Relaxed structures from a DFT study of pyrrole adsorbed on Mo(110), with half a layer of O in threefold hollows (2×1)

They can include metastable forms and reference structures, such as a clean host or a free molecule. Learned potentials proposed many of the starting structures, and made any amorphous part.

A slab (C4H5Mo64NO8), relaxed in r2SCAN+rVV10 with the first 32 atoms held:
82
Lattice="10.8912 0 0 -3.6304 10.2683 0 0 0 29" pbc="T T F"
Mo 0.908 1.284 5
Mo 3.63 1.284 5
Mo 6.353 1.284 5
Mo 9.076 1.284 5
Mo 0 3.851 5
Mo 2.723 3.851 5
Mo 5.446 3.851 5
Mo 8.168 3.851 5
Mo -0.908 6.418 5
Mo 1.815 6.418 5
Mo 4.538 6.418 5
Mo 7.261 6.418 5
Mo -1.815 8.985 5
Mo 0.908 8.985 5
Mo 3.63 8.985 5
Mo 6.353 8.985 5
Mo 0 0 7.223
Mo 2.723 0 7.223
Mo 5.446 0 7.223
Mo 8.168 0 7.223
Mo -0.908 2.567 7.223
Mo 1.815 2.567 7.223
Mo 4.538 2.567 7.223
Mo 7.261 2.567 7.223
Mo -1.815 5.134 7.223
Mo 0.908 5.134 7.223
Mo 3.63 5.134 7.223
Mo 6.353 5.134 7.223
Mo -2.723 7.701 7.223
Mo 0 7.701 7.223
Mo 2.723 7.701 7.223
Mo 5.446 7.701 7.223
Mo 3.608 1.294 9.422
Mo 9.058 1.298 9.434
Mo 2.704 3.864 9.425
Mo 8.154 3.87 9.445
Mo 1.797 6.433 9.423
Mo 7.255 6.424 9.443
Mo 0.891 9.008 9.423
Mo 6.332 9.001 9.424
Mo 0.897 1.292 9.488
Mo 6.354 1.292 9.483
Mo -0.017 3.868 9.493
Mo 5.444 3.857 9.479
Mo -0.907 6.425 9.488
Mo 4.535 6.423 9.482
Mo -1.822 8.993 9.478
Mo 3.624 8.993 9.483
Mo 5.328 0.081 11.627
Mo 10.781 0.068 11.641
Mo 4.408 2.625 11.609
Mo 9.872 2.65 11.628
Mo 3.506 5.229 11.625
Mo 2.623 7.779 11.623
Mo 8.054 7.799 11.606
Mo 1.834 2.526 11.693
Mo 7.264 2.532 11.696
Mo 0.931 5.107 11.685
Mo 6.356 5.103 11.695
Mo 8.942 5.165 11.745
Mo 0.019 7.673 11.676
Mo 5.461 7.673 11.69
Mo -0.895 10.233 11.697
Mo 4.555 10.238 11.698
O 1.291 0.905 12.819
O 6.746 0.904 12.816
O 0.432 3.474 12.818
O 5.796 3.462 12.786
O 4.941 6.049 12.835
O -0.424 6.089 12.829
O -1.415 8.6 12.812
O 4.029 8.614 12.817
H 8.425 6.526 14.307
H -0.893 4.331 14.409
C 8.122 5.493 14.378
C 8.93 4.358 14.537
H 6.04 5.719 14.731
N 6.869 5.153 14.853
C 8.116 3.324 15.052
C 6.853 3.851 15.23
H 8.416 2.313 15.274
H 5.939 3.378 15.548

A slab (C4H5Mo64NO8), relaxed in r2SCAN+rVV10 with the first 32 atoms held:
82
Lattice="10.8912 0 0 -3.6304 10.2683 0 0 0 29" pbc="T T F"
Mo 0.908 1.284 5
Mo 3.63 1.284 5
Mo 6.353 1.284 5
Mo 9.076 1.284 5
Mo 0 3.851 5
Mo 2.723 3.851 5
Mo 5.446 3.851 5
Mo 8.168 3.851 5
Mo -0.908 6.418 5
Mo 1.815 6.418 5
Mo 4.538 6.418 5
Mo 7.261 6.418 5
Mo -1.815 8.985 5
Mo 0.908 8.985 5
Mo 3.63 8.985 5
Mo 6.353 8.985 5
Mo 0 0 7.223
Mo 2.723 0 7.223
Mo 5.446 0 7.223
Mo 8.168 0 7.223
Mo -0.908 2.567 7.223
Mo 1.815 2.567 7.223
Mo 4.538 2.567 7.223
Mo 7.261 2.567 7.223
Mo -1.815 5.134 7.223
Mo 0.908 5.134 7.223
Mo 3.63 5.134 7.223
Mo 6.353 5.134 7.223
Mo -2.723 7.701 7.223
Mo 0 7.701 7.223
Mo 2.723 7.701 7.223
Mo 5.446 7.701 7.223
Mo 3.611 1.297 9.424
Mo 9.061 1.304 9.446
Mo 2.705 3.866 9.423
Mo 8.163 3.858 9.443
Mo 1.799 6.442 9.423
Mo 7.24 6.434 9.423
Mo 0.885 8.996 9.423
Mo 6.335 8.999 9.433
Mo 0.891 1.302 9.493
Mo 6.352 1.291 9.48
Mo 0 3.859 9.488
Mo 5.442 3.857 9.481
Mo -0.914 6.426 9.478
Mo 4.531 6.427 9.482
Mo -1.826 8.993 9.488
Mo 3.631 8.994 9.483
Mo 5.317 0.059 11.61
Mo 10.78 0.084 11.628
Mo 4.414 2.662 11.625
Mo 3.531 5.213 11.622
Mo 8.962 5.232 11.606
Mo 2.606 7.783 11.628
Mo 8.059 7.77 11.641
Mo 1.839 2.54 11.684
Mo 7.262 2.538 11.694
Mo 9.849 2.6 11.746
Mo 0.927 5.106 11.676
Mo 6.368 5.108 11.689
Mo 0.013 7.667 11.697
Mo 5.463 7.672 11.697
Mo -0.889 10.228 11.694
Mo 4.541 10.235 11.696
O 1.338 0.907 12.818
O 6.706 0.898 12.788
O 0.488 3.521 12.83
O 5.846 3.485 12.832
O -0.506 6.034 12.812
O 4.937 6.048 12.816
O -1.431 8.607 12.82
O 4.024 8.607 12.816
H 9.374 3.981 14.286
H -0.002 1.749 14.418
C 9.043 2.957 14.361
C 9.822 1.805 14.546
H 6.965 3.239 14.707
N 7.779 2.655 14.837
C 8.982 0.802 15.078
C 7.731 1.362 15.24
H 5.624 10.056 15.318
H 6.804 0.919 15.563

A slab (C4H5Mo64NO8), relaxed in r2SCAN+rVV10 with the first 32 atoms held:
82
Lattice="10.8912 0 0 -3.6304 10.2683 0 0 0 29" pbc="T T F"
Mo 0.908 1.284 5
Mo 3.63 1.284 5
Mo 6.353 1.284 5
Mo 9.076 1.284 5
Mo 0 3.851 5
Mo 2.723 3.851 5
Mo 5.446 3.851 5
Mo 8.168 3.851 5
Mo -0.908 6.418 5
Mo 1.815 6.418 5
Mo 4.538 6.418 5
Mo 7.261 6.418 5
Mo -1.815 8.985 5
Mo 0.908 8.985 5
Mo 3.63 8.985 5
Mo 6.353 8.985 5
Mo 0 0 7.223
Mo 2.723 0 7.223
Mo 5.446 0 7.223
Mo 8.168 0 7.223
Mo -0.908 2.567 7.223
Mo 1.815 2.567 7.223
Mo 4.538 2.567 7.223
Mo 7.261 2.567 7.223
Mo -1.815 5.134 7.223
Mo 0.908 5.134 7.223
Mo 3.63 5.134 7.223
Mo 6.353 5.134 7.223
Mo -2.723 7.701 7.223
Mo 0 7.701 7.223
Mo 2.723 7.701 7.223
Mo 5.446 7.701 7.223
Mo 3.609 1.302 9.444
Mo 9.053 1.293 9.418
Mo 2.706 3.862 9.447
Mo 8.151 3.865 9.423
Mo 1.798 6.431 9.433
Mo 7.243 6.436 9.422
Mo 0.889 8.999 9.43
Mo 6.335 9.001 9.424
Mo 0.904 1.291 9.484
Mo 6.342 1.295 9.488
Mo 0.004 3.855 9.481
Mo 5.436 3.86 9.494
Mo -0.911 6.424 9.483
Mo 4.53 6.426 9.484
Mo -1.818 8.993 9.482
Mo 3.623 8.992 9.483
Mo 5.336 0.079 11.634
Mo 10.773 0.08 11.618
Mo 9.858 2.628 11.605
Mo 3.522 5.226 11.638
Mo 8.966 5.226 11.619
Mo 2.618 7.782 11.631
Mo 8.068 7.779 11.627
Mo 1.838 2.543 11.737
Mo 7.281 2.533 11.69
Mo 4.43 2.637 11.669
Mo 0.926 5.107 11.708
Mo 6.382 5.11 11.679
Mo 0.023 7.671 11.698
Mo 5.472 7.683 11.688
Mo -0.894 10.235 11.697
Mo 4.547 10.237 11.695
O 1.291 0.885 12.813
O 6.746 0.915 12.821
O 0.328 3.469 12.78
O 5.894 3.497 12.832
O -0.507 6.049 12.817
O 4.987 6.069 12.818
O -1.416 8.611 12.814
O 4.03 8.609 12.818
H 4.867 4.467 14.405
H 4.136 2.08 14.566
C 3.458 2.918 14.647
N 3.928 4.205 14.665
C 2.909 5.068 14.939
C 2.108 2.966 14.974
H 3.085 6.131 14.982
H 1.456 2.113 15.059
C 1.766 4.32 15.155
H 0.789 4.715 15.381

A slab (C4H5Mo64NO8), relaxed in r2SCAN+rVV10 with the first 32 atoms held:
82
Lattice="10.8912 0 0 -3.6304 10.2683 0 0 0 29" pbc="T T F"
Mo 0.908 1.284 5
Mo 3.63 1.284 5
Mo 6.353 1.284 5
Mo 9.076 1.284 5
Mo 0 3.851 5
Mo 2.723 3.851 5
Mo 5.446 3.851 5
Mo 8.168 3.851 5
Mo -0.908 6.418 5
Mo 1.815 6.418 5
Mo 4.538 6.418 5
Mo 7.261 6.418 5
Mo -1.815 8.985 5
Mo 0.908 8.985 5
Mo 3.63 8.985 5
Mo 6.353 8.985 5
Mo 0 0 7.223
Mo 2.723 0 7.223
Mo 5.446 0 7.223
Mo 8.168 0 7.223
Mo -0.908 2.567 7.223
Mo 1.815 2.567 7.223
Mo 4.538 2.567 7.223
Mo 7.261 2.567 7.223
Mo -1.815 5.134 7.223
Mo 0.908 5.134 7.223
Mo 3.63 5.134 7.223
Mo 6.353 5.134 7.223
Mo -2.723 7.701 7.223
Mo 0 7.701 7.223
Mo 2.723 7.701 7.223
Mo 5.446 7.701 7.223
Mo 3.614 1.294 9.448
Mo 9.059 1.298 9.422
Mo 2.705 3.864 9.431
Mo 8.151 3.87 9.421
Mo 1.797 6.431 9.43
Mo 7.242 6.433 9.424
Mo 0.887 9.004 9.446
Mo 6.33 8.994 9.418
Mo 0.912 1.288 9.481
Mo 6.344 1.292 9.494
Mo -0.004 3.857 9.482
Mo 5.438 3.859 9.483
Mo -0.91 6.426 9.482
Mo 4.531 6.425 9.483
Mo -1.819 8.992 9.483
Mo 3.619 8.997 9.489
Mo 10.768 0.063 11.607
Mo 4.43 2.66 11.632
Mo 9.875 2.658 11.618
Mo 3.525 5.214 11.633
Mo 8.975 5.212 11.627
Mo 2.614 7.78 11.633
Mo 8.048 7.779 11.615
Mo 5.337 0.068 11.678
Mo 1.833 2.539 11.706
Mo 7.29 2.543 11.677
Mo 0.931 5.103 11.698
Mo 6.378 5.114 11.689
Mo 0.013 7.666 11.695
Mo 5.455 7.669 11.695
Mo -0.883 10.245 11.741
Mo 4.561 10.234 11.688
O 1.24 0.905 12.785
O 6.813 0.932 12.832
O 0.401 3.481 12.816
O 5.891 3.497 12.818
O -0.508 6.042 12.813
O 4.937 6.041 12.819
O -1.435 8.58 12.81
O 4.024 8.616 12.821
H 5.799 1.869 14.401
H 1.475 9.734 14.473
C 4.415 0.29 14.576
N 4.87 1.581 14.667
C 3.069 0.304 14.935
C 3.848 2.412 15.007
H -1.201 9.708 14.991
H 4.007 3.475 15.095
C 2.716 1.64 15.2
H 1.738 2.01 15.462

A slab (C4H5Mo64NO8), relaxed in rev-vdW-DF2 with the first 32 atoms held:
82
Lattice="10.9054 0 0 -3.6351 10.2817 0 0 0 29.0377" pbc="T T F"
Mo 0.909 1.286 5.007
Mo 3.635 1.286 5.007
Mo 6.361 1.286 5.007
Mo 9.088 1.286 5.007
Mo 0 3.856 5.007
Mo 2.727 3.856 5.007
Mo 5.453 3.856 5.007
Mo 8.179 3.856 5.007
Mo -0.909 6.426 5.007
Mo 1.817 6.426 5.007
Mo 4.544 6.426 5.007
Mo 7.27 6.426 5.007
Mo -1.817 8.997 5.007
Mo 0.909 8.997 5.007
Mo 3.635 8.997 5.007
Mo 6.361 8.997 5.007
Mo 0 0 7.232
Mo 2.727 0 7.232
Mo 5.453 0 7.232
Mo 8.179 0 7.232
Mo -0.909 2.57 7.232
Mo 1.817 2.57 7.232
Mo 4.544 2.57 7.232
Mo 7.27 2.57 7.232
Mo -1.817 5.141 7.232
Mo 0.909 5.141 7.232
Mo 3.635 5.141 7.232
Mo 6.361 5.141 7.232
Mo -2.727 7.711 7.232
Mo 0 7.711 7.232
Mo 2.727 7.711 7.232
Mo 5.453 7.711 7.232
Mo 3.612 1.297 9.433
Mo 9.069 1.3 9.444
Mo 2.705 3.87 9.436
Mo 1.798 6.443 9.434
Mo 0.891 9.021 9.434
Mo 6.339 9.014 9.434
Mo 0.896 1.293 9.5
Mo 6.361 1.294 9.495
Mo -0.017 3.873 9.504
Mo 5.449 3.863 9.491
Mo 8.164 3.877 9.456
Mo -0.911 6.433 9.501
Mo 4.539 6.432 9.493
Mo 7.263 6.433 9.454
Mo -1.826 9.005 9.49
Mo 3.628 9.005 9.495
Mo 5.333 0.087 11.643
Mo 4.411 2.636 11.625
Mo 9.882 2.661 11.643
Mo 3.508 5.241 11.641
Mo 2.623 7.798 11.638
Mo 8.064 7.813 11.622
Mo 10.791 0.077 11.655
Mo 1.827 2.538 11.703
Mo 7.266 2.542 11.704
Mo 0.923 5.121 11.694
Mo 6.354 5.114 11.703
Mo 0.012 7.691 11.686
Mo 5.461 7.689 11.701
Mo -0.905 10.254 11.706
Mo 4.553 10.258 11.707
Mo 8.949 5.179 11.763
O 1.298 0.911 12.843
O 6.759 0.91 12.839
O 0.435 3.483 12.842
O 5.808 3.471 12.812
O -1.413 8.617 12.836
O 4.04 8.628 12.841
O -0.423 6.103 12.852
O 4.95 6.06 12.859
H 8.43 6.552 14.35
C 8.127 5.511 14.424
H -0.889 4.348 14.463
C 8.94 4.374 14.589
H 6.032 5.736 14.771
N 6.87 5.169 14.902
C 8.126 3.337 15.11
H 8.431 2.32 15.337
C 6.856 3.862 15.285
H 5.937 3.383 15.608

A slab (C4H5Mo64NO8), relaxed in vdW-DF2 with the first 32 atoms held:
82
Lattice="11.1831 0 0 -3.7277 10.5435 0 0 0 29.7772" pbc="T T F"
Mo 0.932 1.318 5.134
Mo 3.727 1.318 5.134
Mo 6.523 1.318 5.134
Mo 9.319 1.318 5.134
Mo 0 3.954 5.134
Mo 2.796 3.954 5.134
Mo 5.592 3.954 5.134
Mo 8.387 3.954 5.134
Mo -0.932 6.59 5.134
Mo 1.864 6.59 5.134
Mo 4.66 6.59 5.134
Mo 7.456 6.59 5.134
Mo -1.864 9.226 5.134
Mo 0.932 9.226 5.134
Mo 3.727 9.226 5.134
Mo 6.523 9.226 5.134
Mo 0 0 7.417
Mo 2.796 0 7.417
Mo 5.592 0 7.417
Mo 8.387 0 7.417
Mo -0.932 2.636 7.417
Mo 1.864 2.636 7.417
Mo 4.66 2.636 7.417
Mo 7.456 2.636 7.417
Mo -1.864 5.272 7.417
Mo 0.932 5.272 7.417
Mo 3.727 5.272 7.417
Mo 6.523 5.272 7.417
Mo -2.796 7.907 7.417
Mo 0 7.907 7.417
Mo 2.796 7.907 7.417
Mo 5.592 7.907 7.417
Mo 0.925 1.327 9.743
Mo 3.704 1.333 9.679
Mo 6.525 1.327 9.739
Mo 9.299 1.333 9.683
Mo -0.01 3.968 9.745
Mo 2.775 3.971 9.682
Mo 5.591 3.962 9.736
Mo 8.369 3.974 9.69
Mo -0.933 6.596 9.744
Mo 1.844 6.607 9.679
Mo 4.657 6.597 9.739
Mo 7.442 6.603 9.688
Mo -1.867 9.235 9.735
Mo 0.912 9.248 9.678
Mo 3.724 9.234 9.74
Mo 6.5 9.244 9.677
Mo 5.455 0.088 11.944
Mo 4.516 2.707 11.932
Mo 10.119 2.722 11.94
Mo 3.587 5.37 11.945
Mo 2.672 7.993 11.941
Mo 8.255 8.007 11.925
Mo 11.052 0.079 11.951
Mo 1.893 2.593 12.014
Mo 7.479 2.594 12.009
Mo 0.968 5.236 12.007
Mo 6.543 5.233 12.003
Mo 9.174 5.332 12.002
Mo 0.033 7.873 12
Mo 5.621 7.87 12.008
Mo -0.906 10.503 12.013
Mo 4.689 10.504 12.013
O 1.331 0.923 13.141
O 6.93 0.923 13.136
O 0.419 3.563 13.139
O 5.974 3.555 13.113
O -0.475 6.226 13.139
O -1.455 8.826 13.135
O 4.14 8.834 13.14
O 5.081 6.199 13.155
H 8.561 6.645 14.928
H -1.016 4.456 15.111
C 8.292 5.617 15.1
C 9.101 4.487 15.259
H 6.183 5.83 15.354
N 7.006 5.258 15.489
C 8.27 3.426 15.72
C 6.983 3.929 15.843
H 8.573 2.415 15.936
H 6.062 3.441 16.109
